Relaxed structures from a DFT study of an adlayer of atomic O on Al-terminated γ-TiAl(110)

They can include metastable forms and reference structures, such as a clean host or a free molecule. Learned potentials proposed many of the starting structures, and made any amorphous part.

A slab (Al48O15Ti36), relaxed in rev-vdW-DF2 with the first 48 atoms held:
99
Lattice="12.1905 0 0 -4.0635 11.2331 0 0 0 25" pbc="T T F"
Al 0 1.404 6
Al 4.064 1.404 6
Al 8.127 1.404 6
Al 0 4.212 6
Al 4.064 4.212 6
Al 8.127 4.212 6
Al 0 7.021 6
Al 4.064 7.021 6
Al 8.127 7.021 6
Al 0 9.829 6
Al 4.064 9.829 6
Al 8.127 9.829 6
Ti 2.032 0 7.404
Ti 6.095 0 7.404
Ti 10.159 0 7.404
Ti 2.032 2.808 7.404
Ti 6.095 2.808 7.404
Ti 10.159 2.808 7.404
Ti -2.032 5.617 7.404
Ti 2.032 5.617 7.404
Ti 6.095 5.617 7.404
Ti -2.032 8.425 7.404
Ti 2.032 8.425 7.404
Ti 6.095 8.425 7.404
Al 0 1.404 8.808
Al 4.064 1.404 8.808
Al 8.127 1.404 8.808
Al 0 4.212 8.808
Al 4.064 4.212 8.808
Al 8.127 4.212 8.808
Al 0 7.021 8.808
Al 4.064 7.021 8.808
Al 8.127 7.021 8.808
Al 0 9.829 8.808
Al 4.064 9.829 8.808
Al 8.127 9.829 8.808
Ti 2.032 0 10.212
Ti 6.095 0 10.212
Ti 10.159 0 10.212
Ti 2.032 2.808 10.212
Ti 6.095 2.808 10.212
Ti 10.159 2.808 10.212
Ti -2.032 5.617 10.212
Ti 2.032 5.617 10.212
Ti 6.095 5.617 10.212
Ti -2.032 8.425 10.212
Ti 2.032 8.425 10.212
Ti 6.095 8.425 10.212
Al 0.034 1.375 11.605
Al 4.045 1.39 11.583
Al 8.099 1.456 11.62
Al 0.03 4.124 11.638
Al 4.028 4.189 11.588
Al 8.111 4.275 11.561
Al 0.007 6.947 11.565
Al 4.069 7.042 11.575
Al 0.015 9.813 11.551
Al 4.054 9.818 11.626
Al 8.025 7.071 11.667
Al 8.175 9.803 11.686
Ti 1.945 8.365 12.816
Ti 5.972 2.772 12.853
Ti 2.074 5.536 12.881
Ti 9.957 0.073 13.04
Ti -1.906 5.473 12.976
Ti 5.93 5.695 12.988
Ti -1.833 11.176 13.017
Ti 2.041 11.198 12.951
Ti -1.791 8.368 13.076
O 0.776 1.256 13.314
Ti 2.153 2.779 13.345
Ti 5.775 8.45 13.288
Ti 9.623 2.856 13.472
O 8.486 4.564 13.463
O -3.192 9.738 13.483
O 7.257 7.095 13.589
O -2.348 6.927 14.218
O 6.552 9.979 14.243
O 10.592 1.491 14.32
Al 0.147 9.781 14.318
Al 4.175 1.312 14.357
O 5.998 4.125 14.406
Al 0.002 4.416 14.44
O 2.15 7.029 14.375
Al 4.103 4.181 14.542
Al 3.589 9.829 14.506
Al 7.522 1.23 14.626
Al 3.941 6.813 14.558
Al 0.3 7.034 14.72
Al 0.057 1.492 14.977
O 4.533 8.422 15.023
O 0.857 3.039 15.123
Al 7.657 4.238 15.089
O 8.359 2.645 15.233
Al 8.313 6.996 15.199
Al 8.106 9.896 15.17
O 0.425 0.137 15.906
O 8.245 8.458 16.032
O 7.926 5.571 16.065

A slab (Al48O18Ti36), relaxed in rev-vdW-DF2 with the first 48 atoms held:
102
Lattice="12.1905 0 0 -4.0635 11.2331 0 0 0 25" pbc="T T F"
Al 0 1.404 6
Al 4.064 1.404 6
Al 8.127 1.404 6
Al 0 4.212 6
Al 4.064 4.212 6
Al 8.127 4.212 6
Al 0 7.021 6
Al 4.064 7.021 6
Al 8.127 7.021 6
Al 0 9.829 6
Al 4.064 9.829 6
Al 8.127 9.829 6
Ti 2.032 0 7.404
Ti 6.095 0 7.404
Ti 10.159 0 7.404
Ti 2.032 2.808 7.404
Ti 6.095 2.808 7.404
Ti 10.159 2.808 7.404
Ti -2.032 5.617 7.404
Ti 2.032 5.617 7.404
Ti 6.095 5.617 7.404
Ti -2.032 8.425 7.404
Ti 2.032 8.425 7.404
Ti 6.095 8.425 7.404
Al 0 1.404 8.808
Al 4.064 1.404 8.808
Al 8.127 1.404 8.808
Al 0 4.212 8.808
Al 4.064 4.212 8.808
Al 8.127 4.212 8.808
Al 0 7.021 8.808
Al 4.064 7.021 8.808
Al 8.127 7.021 8.808
Al 0 9.829 8.808
Al 4.064 9.829 8.808
Al 8.127 9.829 8.808
Ti 2.032 0 10.212
Ti 6.095 0 10.212
Ti 10.159 0 10.212
Ti 2.032 2.808 10.212
Ti 6.095 2.808 10.212
Ti 10.159 2.808 10.212
Ti -2.032 5.617 10.212
Ti 2.032 5.617 10.212
Ti 6.095 5.617 10.212
Ti -2.032 8.425 10.212
Ti 2.032 8.425 10.212
Ti 6.095 8.425 10.212
Al 8.113 9.886 11.419
Al -0.008 1.45 11.53
Al 8.128 6.985 11.467
Al 8.12 1.343 11.562
Al 4.072 1.445 11.646
Al 8.096 4.174 11.595
Al -0.001 4.25 11.642
Al 0.043 7.041 11.628
Al 4.038 9.792 11.623
Al 4.125 4.198 11.68
Al 4.088 7.041 11.709
Al -0.033 9.79 11.675
Ti 10.107 2.766 12.874
Ti 9.95 5.715 12.889
Ti 6.411 8.393 12.932
Ti 1.921 11.18 12.942
Ti 1.997 0.077 12.973
Ti 2.101 5.591 13.01
Ti -2.479 8.615 12.994
Ti 1.976 2.809 13.057
Ti 6.286 5.673 13.111
Ti 6.322 2.778 13.243
O 7.564 1.168 13.383
O 3.329 9.841 13.431
O 0.712 6.96 13.459
Ti 7.048 11.004 13.517
O 0.423 1.361 13.604
O 0.596 4.259 13.591
Ti 2.037 8.397 13.865
O -1.823 7.188 14.13
Al 4.105 1.537 14.325
Al 4.132 4.152 14.326
O 5.841 9.669 14.251
O 10.111 4.273 14.397
O 10.123 1.457 14.501
Al 4.272 6.747 14.478
Al 8.236 4.422 14.629
Al -0.114 10.186 14.615
O -1.917 9.877 14.698
Al 8.37 1.345 15.025
Al 7.535 6.982 15.025
Al -0.282 7.181 15.008
Al 4.262 9.752 15.029
O 7.63 2.912 15.22
Al -0.37 4.342 15.21
Al -0.398 1.491 15.309
O 3.524 8.165 15.293
O 0.579 8.696 15.297
Al 8.65 9.54 15.385
O 7.835 11.036 15.613
O 4.03 11.167 15.94
O -0.131 5.829 15.996
O -0.058 2.919 16.104
O 8.22 8.08 16.175

A slab (Al48O18Ti36), relaxed in rev-vdW-DF2 with the first 48 atoms held:
102
Lattice="12.1905 0 0 -4.0635 11.2331 0 0 0 25" pbc="T T F"
Al 0 1.404 6
Al 4.064 1.404 6
Al 8.127 1.404 6
Al 0 4.212 6
Al 4.064 4.212 6
Al 8.127 4.212 6
Al 0 7.021 6
Al 4.064 7.021 6
Al 8.127 7.021 6
Al 0 9.829 6
Al 4.064 9.829 6
Al 8.127 9.829 6
Ti 2.032 0 7.404
Ti 6.095 0 7.404
Ti 10.159 0 7.404
Ti 2.032 2.808 7.404
Ti 6.095 2.808 7.404
Ti 10.159 2.808 7.404
Ti -2.032 5.617 7.404
Ti 2.032 5.617 7.404
Ti 6.095 5.617 7.404
Ti -2.032 8.425 7.404
Ti 2.032 8.425 7.404
Ti 6.095 8.425 7.404
Al 0 1.404 8.808
Al 4.064 1.404 8.808
Al 8.127 1.404 8.808
Al 0 4.212 8.808
Al 4.064 4.212 8.808
Al 8.127 4.212 8.808
Al 0 7.021 8.808
Al 4.064 7.021 8.808
Al 8.127 7.021 8.808
Al 0 9.829 8.808
Al 4.064 9.829 8.808
Al 8.127 9.829 8.808
Ti 2.032 0 10.212
Ti 6.095 0 10.212
Ti 10.159 0 10.212
Ti 2.032 2.808 10.212
Ti 6.095 2.808 10.212
Ti 10.159 2.808 10.212
Ti -2.032 5.617 10.212
Ti 2.032 5.617 10.212
Ti 6.095 5.617 10.212
Ti -2.032 8.425 10.212
Ti 2.032 8.425 10.212
Ti 6.095 8.425 10.212
Al 8.087 4.26 11.544
Al 0.006 1.378 11.612
Al 4.054 1.383 11.61
Al 8.087 1.428 11.589
Al 0.009 4.16 11.615
Al 4.027 4.164 11.592
Al -0.005 6.96 11.586
Al 4.044 7.02 11.589
Al 0.028 9.797 11.588
Al 4.034 9.763 11.597
Al 8.141 7.05 11.654
Al 8.13 9.827 11.678
Ti 6.004 2.744 12.89
Ti 2.078 5.567 12.917
Ti 5.903 5.65 12.924
Ti 1.988 8.321 12.928
Ti -1.998 5.524 13.003
Ti -1.868 8.368 13.041
Ti -1.843 11.178 13.027
Ti 2.087 11.152 12.961
Ti 5.732 11.205 13.131
O 0.727 1.262 13.316
Ti 2.116 2.772 13.3
O 8.361 4.486 13.436
O -3.311 9.807 13.438
Ti 9.513 2.817 13.494
O 8.879 7.02 13.485
Ti 5.272 8.354 13.693
O 10.491 1.417 14.304
O 6.396 6.958 14.276
O 6.371 9.816 14.3
Al -0.196 4.29 14.358
Al -0.078 6.959 14.418
Al -0.078 9.761 14.421
Al 4.042 1.352 14.454
O 5.887 1.394 14.528
Al 4 4.198 14.535
O 5.88 4.174 14.46
O 1.763 6.899 14.543
O 1.735 9.688 14.564
Al -0.026 1.47 14.961
Al 7.565 1.136 15.147
O 0.74 3.036 15.133
Al 7.568 4.261 15.102
Al 8.008 6.998 15.149
Al 8.038 9.869 15.108
O 8.312 2.692 15.233
O 4.058 8.228 15.273
Al 3.348 9.83 15.278
Al 3.351 6.56 15.372
O 0.282 0.105 15.891
O 8.387 8.439 15.93
O 8.076 5.545 16.049
O 3.591 11.135 16.345

A slab (Al48O18Ti36), relaxed in rev-vdW-DF2 with the first 48 atoms held:
102
Lattice="12.1905 0 0 -4.0635 11.2331 0 0 0 25" pbc="T T F"
Al 0 1.404 6
Al 4.064 1.404 6
Al 8.127 1.404 6
Al 0 4.212 6
Al 4.064 4.212 6
Al 8.127 4.212 6
Al 0 7.021 6
Al 4.064 7.021 6
Al 8.127 7.021 6
Al 0 9.829 6
Al 4.064 9.829 6
Al 8.127 9.829 6
Ti 2.032 0 7.404
Ti 6.095 0 7.404
Ti 10.159 0 7.404
Ti 2.032 2.808 7.404
Ti 6.095 2.808 7.404
Ti 10.159 2.808 7.404
Ti -2.032 5.617 7.404
Ti 2.032 5.617 7.404
Ti 6.095 5.617 7.404
Ti -2.032 8.425 7.404
Ti 2.032 8.425 7.404
Ti 6.095 8.425 7.404
Al 0 1.404 8.808
Al 4.064 1.404 8.808
Al 8.127 1.404 8.808
Al 0 4.212 8.808
Al 4.064 4.212 8.808
Al 8.127 4.212 8.808
Al 0 7.021 8.808
Al 4.064 7.021 8.808
Al 8.127 7.021 8.808
Al 0 9.829 8.808
Al 4.064 9.829 8.808
Al 8.127 9.829 8.808
Ti 2.032 0 10.212
Ti 6.095 0 10.212
Ti 10.159 0 10.212
Ti 2.032 2.808 10.212
Ti 6.095 2.808 10.212
Ti 10.159 2.808 10.212
Ti -2.032 5.617 10.212
Ti 2.032 5.617 10.212
Ti 6.095 5.617 10.212
Ti -2.032 8.425 10.212
Ti 2.032 8.425 10.212
Ti 6.095 8.425 10.212
Al 0.036 1.359 11.62
Al 4.054 1.381 11.612
Al 8.101 1.466 11.586
Al 0.015 4.115 11.629
Al 4.03 4.168 11.598
Al 8.102 4.28 11.561
Al 0.007 6.949 11.571
Al 4.064 7.019 11.581
Al 0.03 9.817 11.572
Al 4.051 9.803 11.588
Al 8.021 7.082 11.66
Al 8.185 9.807 11.728
Ti 1.994 8.363 12.827
Ti 6.014 2.738 12.876
Ti 2.046 5.503 12.863
Ti 2.093 11.218 12.911
Ti -1.92 5.493 12.978
Ti 5.953 5.655 12.966
Ti 9.857 0.071 13.09
Ti -1.746 8.366 13.115
Ti -1.761 11.157 13.125
O 0.779 1.23 13.316
Ti 5.695 8.435 13.308
Ti 2.155 2.754 13.373
Ti 9.578 2.87 13.495
O 8.432 4.599 13.451
O -3.199 9.73 13.505
O 7.17 7.098 13.629
O -2.422 6.937 14.211
O 6.497 9.96 14.247
O 10.561 1.481 14.311
O 5.963 4.131 14.426
Al -0.048 4.371 14.411
O 2.076 6.977 14.368
Al 4.111 1.334 14.505
O 5.955 1.397 14.538
Al 0.105 9.738 14.485
O 1.957 9.712 14.457
Al 4.086 4.16 14.573
Al 3.853 6.713 14.606
Al 0.224 6.963 14.681
Al 0.032 1.479 14.962
O 4.509 8.287 15.04
Al 3.68 9.826 14.992
Al 7.661 1.189 15.082
O 0.836 3.025 15.113
Al 7.62 4.296 15.093
O 8.394 2.749 15.239
Al 8.259 7.024 15.216
Al 8.068 9.897 15.167
O 0.412 0.133 15.894
O 7.874 5.609 16.093
O 8.204 8.479 16.056
O 3.87 11.095 16.124

A slab (Al48O18Ti36), relaxed in rev-vdW-DF2 with the first 48 atoms held:
102
Lattice="12.1905 0 0 -4.0635 11.2331 0 0 0 25" pbc="T T F"
Al 0 1.404 6
Al 4.064 1.404 6
Al 8.127 1.404 6
Al 0 4.212 6
Al 4.064 4.212 6
Al 8.127 4.212 6
Al 0 7.021 6
Al 4.064 7.021 6
Al 8.127 7.021 6
Al 0 9.829 6
Al 4.064 9.829 6
Al 8.127 9.829 6
Ti 2.032 0 7.404
Ti 6.095 0 7.404
Ti 10.159 0 7.404
Ti 2.032 2.808 7.404
Ti 6.095 2.808 7.404
Ti 10.159 2.808 7.404
Ti -2.032 5.617 7.404
Ti 2.032 5.617 7.404
Ti 6.095 5.617 7.404
Ti -2.032 8.425 7.404
Ti 2.032 8.425 7.404
Ti 6.095 8.425 7.404
Al 0 1.404 8.808
Al 4.064 1.404 8.808
Al 8.127 1.404 8.808
Al 0 4.212 8.808
Al 4.064 4.212 8.808
Al 8.127 4.212 8.808
Al 0 7.021 8.808
Al 4.064 7.021 8.808
Al 8.127 7.021 8.808
Al 0 9.829 8.808
Al 4.064 9.829 8.808
Al 8.127 9.829 8.808
Ti 2.032 0 10.212
Ti 6.095 0 10.212
Ti 10.159 0 10.212
Ti 2.032 2.808 10.212
Ti 6.095 2.808 10.212
Ti 10.159 2.808 10.212
Ti -2.032 5.617 10.212
Ti 2.032 5.617 10.212
Ti 6.095 5.617 10.212
Ti -2.032 8.425 10.212
Ti 2.032 8.425 10.212
Ti 6.095 8.425 10.212
Al 8.091 4.268 11.522
Al 0.045 1.379 11.633
Al 4.052 1.418 11.623
Al 8.092 1.42 11.579
Al 0.005 4.146 11.646
Al 4.015 4.129 11.625
Al -0.001 6.956 11.579
Al 4.033 6.953 11.55
Al 0.021 9.803 11.572
Al 4.027 9.819 11.553
Al 8.143 7.076 11.671
Al 8.155 9.836 11.699
Ti 6.075 2.735 12.897
Ti 2.085 5.456 12.942
Ti 5.947 5.561 12.9
Ti 2.045 8.327 12.862
Ti 2.038 11.193 12.863
Ti 9.896 0.03 13.019
Ti -2.01 5.554 13.001
Ti -1.839 8.392 13.03
Ti -1.805 11.224 13.024
Ti 5.615 8.385 13.248
O 0.766 1.333 13.38
Ti 9.516 2.852 13.439
O 8.32 4.51 13.426
O 8.893 7.051 13.505
O -3.248 9.848 13.469
Ti 2.095 2.812 13.757
O 6.369 6.955 14.244
O 6.417 9.835 14.206
O 10.473 1.438 14.267
Al -0.249 4.34 14.422
O 1.823 6.941 14.432
Al -0.02 6.978 14.399
Al 0.02 9.745 14.425
O 1.877 9.72 14.428
O 5.957 1.353 14.543
O 5.911 4.14 14.518
Al 4.142 1.2 14.564
Al 4.118 4.428 14.712
Al 7.681 1.092 15.002
Al -0.103 1.465 14.995
Al 3.603 9.511 15.013
O 3.514 2.795 15.143
Al 7.605 4.241 15.124
Al 3.538 6.896 15.133
Al 7.974 7.002 15.145
Al 8.036 9.878 15.108
O 8.349 2.675 15.231
O 0.632 3.045 15.242
O 0.229 0.109 15.923
O 8.326 8.443 15.94
O 3.988 10.93 15.905
O 8.079 5.553 16.05

A slab (Al48O21Ti36), relaxed in rev-vdW-DF2 with the first 48 atoms held:
105
Lattice="12.1905 0 0 -4.0635 11.2331 0 0 0 25" pbc="T T F"
Al 0 1.404 6
Al 4.064 1.404 6
Al 8.127 1.404 6
Al 0 4.212 6
Al 4.064 4.212 6
Al 8.127 4.212 6
Al 0 7.021 6
Al 4.064 7.021 6
Al 8.127 7.021 6
Al 0 9.829 6
Al 4.064 9.829 6
Al 8.127 9.829 6
Ti 2.032 0 7.404
Ti 6.095 0 7.404
Ti 10.159 0 7.404
Ti 2.032 2.808 7.404
Ti 6.095 2.808 7.404
Ti 10.159 2.808 7.404
Ti -2.032 5.617 7.404
Ti 2.032 5.617 7.404
Ti 6.095 5.617 7.404
Ti -2.032 8.425 7.404
Ti 2.032 8.425 7.404
Ti 6.095 8.425 7.404
Al 0 1.404 8.808
Al 4.064 1.404 8.808
Al 8.127 1.404 8.808
Al 0 4.212 8.808
Al 4.064 4.212 8.808
Al 8.127 4.212 8.808
Al 0 7.021 8.808
Al 4.064 7.021 8.808
Al 8.127 7.021 8.808
Al 0 9.829 8.808
Al 4.064 9.829 8.808
Al 8.127 9.829 8.808
Ti 2.032 0 10.212
Ti 6.095 0 10.212
Ti 10.159 0 10.212
Ti 2.032 2.808 10.212
Ti 6.095 2.808 10.212
Ti 10.159 2.808 10.212
Ti -2.032 5.617 10.212
Ti 2.032 5.617 10.212
Ti 6.095 5.617 10.212
Ti -2.032 8.425 10.212
Ti 2.032 8.425 10.212
Ti 6.095 8.425 10.212
Al 8.14 9.825 11.443
Al 0.014 1.513 11.498
Al 8.125 6.995 11.49
Al 8.107 1.345 11.612
Al 4.044 1.416 11.598
Al 4.069 4.226 11.611
Al 8.099 4.18 11.55
Al 0.006 4.257 11.633
Al 0.012 7.039 11.615
Al 4.051 9.822 11.638
Al 4.08 7.067 11.653
Al -0.018 9.788 11.652
Ti 1.924 0.076 12.884
Ti 10.007 2.96 12.938
Ti -2.295 8.456 12.937
Ti 10.558 0.002 12.992
Ti 6.108 2.772 12.981
Ti 2.071 2.851 12.992
Ti 6.277 5.596 13.033
Ti 2.162 5.673 12.978
Ti 1.881 11.209 12.976
Ti 6.78 8.408 13.269
O 0.653 6.974 13.413
O 3.299 9.873 13.397
O 0.24 1.19 13.453
O 7.448 1.363 13.507
O 0.71 4.271 13.474
Ti 9.239 5.667 13.544
Ti 1.949 8.457 13.832
O 5.792 9.848 14.145
Al 3.967 1.468 14.284
O 10.353 4.311 14.281
O -1.912 7.117 14.302
O 10.046 1.47 14.435
Al 3.929 4.112 14.472
O 5.784 4.12 14.54
O 5.747 7.018 14.509
O -1.979 9.871 14.528
Al 3.975 6.759 14.585
Al -0.154 10.181 14.566
Al -0.281 7.116 14.999
Al 4.231 9.777 14.986
Al -0.199 4.319 15.111
Al -0.45 1.413 15.212
Al 8.343 1.389 15.164
O 7.846 8.334 15.246
O 3.379 8.26 15.306
O 0.481 8.688 15.268
Al 8.604 9.846 15.251
Al 7.266 6.733 15.481
Al 7.172 4.258 15.714
O 0.119 2.844 15.873
O 0.074 5.777 15.949
O 3.99 11.138 15.944
O 7.963 2.817 15.985
O 7.988 11.183 16.028
O 6.978 5.623 16.75

A slab (Al48O21Ti36), relaxed in rev-vdW-DF2 with the first 48 atoms held:
105
Lattice="12.1905 0 0 -4.0635 11.2331 0 0 0 25" pbc="T T F"
Al 0 1.404 6
Al 4.064 1.404 6
Al 8.127 1.404 6
Al 0 4.212 6
Al 4.064 4.212 6
Al 8.127 4.212 6
Al 0 7.021 6
Al 4.064 7.021 6
Al 8.127 7.021 6
Al 0 9.829 6
Al 4.064 9.829 6
Al 8.127 9.829 6
Ti 2.032 0 7.404
Ti 6.095 0 7.404
Ti 10.159 0 7.404
Ti 2.032 2.808 7.404
Ti 6.095 2.808 7.404
Ti 10.159 2.808 7.404
Ti -2.032 5.617 7.404
Ti 2.032 5.617 7.404
Ti 6.095 5.617 7.404
Ti -2.032 8.425 7.404
Ti 2.032 8.425 7.404
Ti 6.095 8.425 7.404
Al 0 1.404 8.808
Al 4.064 1.404 8.808
Al 8.127 1.404 8.808
Al 0 4.212 8.808
Al 4.064 4.212 8.808
Al 8.127 4.212 8.808
Al 0 7.021 8.808
Al 4.064 7.021 8.808
Al 8.127 7.021 8.808
Al 0 9.829 8.808
Al 4.064 9.829 8.808
Al 8.127 9.829 8.808
Ti 2.032 0 10.212
Ti 6.095 0 10.212
Ti 10.159 0 10.212
Ti 2.032 2.808 10.212
Ti 6.095 2.808 10.212
Ti 10.159 2.808 10.212
Ti -2.032 5.617 10.212
Ti 2.032 5.617 10.212
Ti 6.095 5.617 10.212
Ti -2.032 8.425 10.212
Ti 2.032 8.425 10.212
Ti 6.095 8.425 10.212
Al 8.142 9.839 11.447
Al 8.109 1.3 11.519
Al 0.009 1.512 11.524
Al 8.093 4.218 11.482
Al 8.121 7.007 11.484
Al 4.053 1.424 11.595
Al 4.083 4.22 11.616
Al 0.011 7.029 11.614
Al 4.086 7.065 11.649
Al 4.06 9.811 11.636
Al -0.035 4.238 11.668
Al -0.006 9.793 11.652
Ti 1.957 0.077 12.888
Ti -2.293 8.466 12.933
Ti 10.564 0.008 13.031
Ti 6.188 2.779 12.963
Ti 2.087 2.85 13.011
Ti 6.309 5.576 13.03
Ti 2.177 5.663 12.971
Ti 1.91 11.227 12.963
Ti 9.704 2.832 13.06
Ti 6.781 8.428 13.263
O 0.677 6.967 13.404
O 3.318 9.905 13.403
O 0.262 1.148 13.469
O 7.755 1.556 13.472
O 0.71 4.273 13.455
Ti 9.294 5.656 13.475
Ti 1.976 8.455 13.798
O 10.354 4.232 14.222
O 5.804 9.85 14.186
Al 4.035 1.472 14.282
O -1.891 7.102 14.275
Al 3.971 4.111 14.464
O 5.787 7.009 14.495
O -1.944 9.865 14.528
O 10.114 1.413 14.575
O 5.833 4.101 14.558
Al 4.011 6.753 14.564
Al -0.121 10.182 14.56
Al -0.262 7.111 14.983
Al 4.229 9.777 14.994
Al -0.207 4.296 15.078
Al -0.368 1.393 15.249
O 7.887 8.337 15.222
O 0.509 8.681 15.248
Al 8.408 1.384 15.258
O 3.398 8.246 15.285
Al -3.529 9.837 15.294
Al 7.332 6.721 15.435
Al 7.195 4.243 15.75
O 0.206 2.849 15.85
O 0.034 5.755 15.927
O 3.919 11.128 15.952
O 8.021 2.825 16.054
O 8.095 11.18 16.095
O 7.049 5.644 16.735

A slab (Al48O24Ti36), relaxed in rev-vdW-DF2 with the first 48 atoms held:
108
Lattice="12.1905 0 0 -4.0635 11.2331 0 0 0 25" pbc="T T F"
Al 0 1.404 6
Al 4.064 1.404 6
Al 8.127 1.404 6
Al 0 4.212 6
Al 4.064 4.212 6
Al 8.127 4.212 6
Al 0 7.021 6
Al 4.064 7.021 6
Al 8.127 7.021 6
Al 0 9.829 6
Al 4.064 9.829 6
Al 8.127 9.829 6
Ti 2.032 0 7.404
Ti 6.095 0 7.404
Ti 10.159 0 7.404
Ti 2.032 2.808 7.404
Ti 6.095 2.808 7.404
Ti 10.159 2.808 7.404
Ti -2.032 5.617 7.404
Ti 2.032 5.617 7.404
Ti 6.095 5.617 7.404
Ti -2.032 8.425 7.404
Ti 2.032 8.425 7.404
Ti 6.095 8.425 7.404
Al 0 1.404 8.808
Al 4.064 1.404 8.808
Al 8.127 1.404 8.808
Al 0 4.212 8.808
Al 4.064 4.212 8.808
Al 8.127 4.212 8.808
Al 0 7.021 8.808
Al 4.064 7.021 8.808
Al 8.127 7.021 8.808
Al 0 9.829 8.808
Al 4.064 9.829 8.808
Al 8.127 9.829 8.808
Ti 2.032 0 10.212
Ti 6.095 0 10.212
Ti 10.159 0 10.212
Ti 2.032 2.808 10.212
Ti 6.095 2.808 10.212
Ti 10.159 2.808 10.212
Ti -2.032 5.617 10.212
Ti 2.032 5.617 10.212
Ti 6.095 5.617 10.212
Ti -2.032 8.425 10.212
Ti 2.032 8.425 10.212
Ti 6.095 8.425 10.212
Al 4.059 1.314 11.49
Al 4.061 4.319 11.486
Al 8.123 6.931 11.491
Al 8.125 9.935 11.486
Al 8.177 1.347 11.65
Al 0.023 1.485 11.718
Al 8.114 4.14 11.673
Al -0.098 4.225 11.749
Al 0.05 6.963 11.651
Al 4.086 7.102 11.717
Al -0.014 9.756 11.672
Al 3.965 9.842 11.75
Ti 2.03 0.006 12.881
Ti 6.092 5.624 12.882
Ti 2.456 2.8 13.019
Ti 5.712 2.861 12.961
Ti 6.518 8.417 13.019
Ti -2.415 8.477 12.961
Ti 10.1 2.749 13.147
Ti 1.972 8.366 13.149
Ti 5.757 0.072 13.165
Ti 9.82 5.688 13.166
O 9.091 0.985 13.383
Ti 2.633 5.521 13.421
O 0.963 6.6 13.382
Ti 6.695 11.137 13.421
O -0.914 4.333 13.619
O 3.149 9.95 13.62
O 6.627 1.599 14.09
O -1.5 7.215 14.091
O 1.627 4.04 14.208
O 5.688 9.656 14.206
Al 7.953 4.186 14.49
Al -0.174 9.802 14.488
O 2.144 1.328 14.561
O 6.179 4.247 14.59
O 6.207 6.945 14.562
O -1.947 9.864 14.591
Al 8.17 1.355 14.941
Al 0.371 1.481 14.852
Al 0.043 6.97 14.94
Al 4.434 7.098 14.855
O 4.671 0.035 14.981
O 8.964 2.903 15.031
O 8.734 5.652 14.983
O 0.838 8.519 15.028
Al 3.844 1.554 15.131
O 3.715 5.523 15.127
Al 7.907 7.171 15.13
O 7.778 11.14 15.126
Al 4.523 3.983 15.225
Al 0.109 4.217 15.201
Al 8.587 9.6 15.225
Al 4.171 9.834 15.202
O -0.187 2.687 15.884
O 3.875 8.304 15.885
O 8.214 0.081 16.033
O 0.088 5.697 16.032
O 4.197 2.726 16.336
O 8.26 8.344 16.336

A slab (Al48O24Ti36), relaxed in rev-vdW-DF2 with the first 48 atoms held:
108
Lattice="12.1905 0 0 -4.0635 11.2331 0 0 0 25" pbc="T T F"
Al 0 1.404 6
Al 4.064 1.404 6
Al 8.127 1.404 6
Al 0 4.212 6
Al 4.064 4.212 6
Al 8.127 4.212 6
Al 0 7.021 6
Al 4.064 7.021 6
Al 8.127 7.021 6
Al 0 9.829 6
Al 4.064 9.829 6
Al 8.127 9.829 6
Ti 2.032 0 7.404
Ti 6.095 0 7.404
Ti 10.159 0 7.404
Ti 2.032 2.808 7.404
Ti 6.095 2.808 7.404
Ti 10.159 2.808 7.404
Ti -2.032 5.617 7.404
Ti 2.032 5.617 7.404
Ti 6.095 5.617 7.404
Ti -2.032 8.425 7.404
Ti 2.032 8.425 7.404
Ti 6.095 8.425 7.404
Al 0 1.404 8.808
Al 4.064 1.404 8.808
Al 8.127 1.404 8.808
Al 0 4.212 8.808
Al 4.064 4.212 8.808
Al 8.127 4.212 8.808
Al 0 7.021 8.808
Al 4.064 7.021 8.808
Al 8.127 7.021 8.808
Al 0 9.829 8.808
Al 4.064 9.829 8.808
Al 8.127 9.829 8.808
Ti 2.032 0 10.212
Ti 6.095 0 10.212
Ti 10.159 0 10.212
Ti 2.032 2.808 10.212
Ti 6.095 2.808 10.212
Ti 10.159 2.808 10.212
Ti -2.032 5.617 10.212
Ti 2.032 5.617 10.212
Ti 6.095 5.617 10.212
Ti -2.032 8.425 10.212
Ti 2.032 8.425 10.212
Ti 6.095 8.425 10.212
Al 4.064 1.288 11.472
Al 4.063 4.329 11.472
Al 8.128 6.904 11.472
Al 8.127 9.945 11.472
Al 8.237 1.359 11.706
Al 0.008 1.514 11.71
Al 8.119 4.103 11.709
Al -0.11 4.258 11.705
Al 0.11 6.975 11.705
Al 4.071 7.131 11.71
Al -0.008 9.72 11.71
Al 3.953 9.874 11.706
Ti 2.032 0 12.844
Ti 6.096 5.617 12.844
Ti 2.494 2.773 12.986
Ti 5.633 2.844 12.986
Ti 6.558 8.389 12.986
Ti -2.494 8.46 12.986
Ti 5.643 0.051 13.252
Ti 2.485 5.566 13.253
Ti 9.707 5.668 13.251
Ti 6.549 11.182 13.253
O 9.002 1.127 13.506
O -0.874 4.489 13.506
O 0.875 6.744 13.507
O 3.189 10.105 13.507
Ti 10.159 2.808 13.741
Ti 2.033 8.424 13.744
O 6.476 1.595 14.187
O 1.651 4.021 14.188
O -1.65 7.213 14.186
O 5.715 9.637 14.189
Al 0.302 1.406 14.562
O 2.077 1.35 14.575
Al 7.826 4.21 14.561
O 6.051 4.266 14.576
Al 4.366 7.023 14.562
O 6.141 6.966 14.576
Al -0.301 9.826 14.56
O -2.076 9.883 14.575
Al 7.996 1.352 15.047
Al 0.132 4.264 15.047
Al -0.131 6.969 15.047
Al 4.197 9.881 15.048
O 4.564 0.044 15.081
O 3.565 5.573 15.082
O 8.628 5.66 15.081
O 7.628 11.189 15.082
Al 3.769 1.586 15.166
Al 4.36 4.03 15.167
Al 7.832 7.203 15.166
Al 8.423 9.646 15.166
O -0.616 2.701 15.278
O 8.744 2.915 15.278
O 3.449 8.318 15.279
O 0.616 8.532 15.279
O 8.128 0 16.054
O 0.001 5.617 16.054
O 4.065 2.808 16.338
O 8.128 8.424 16.338
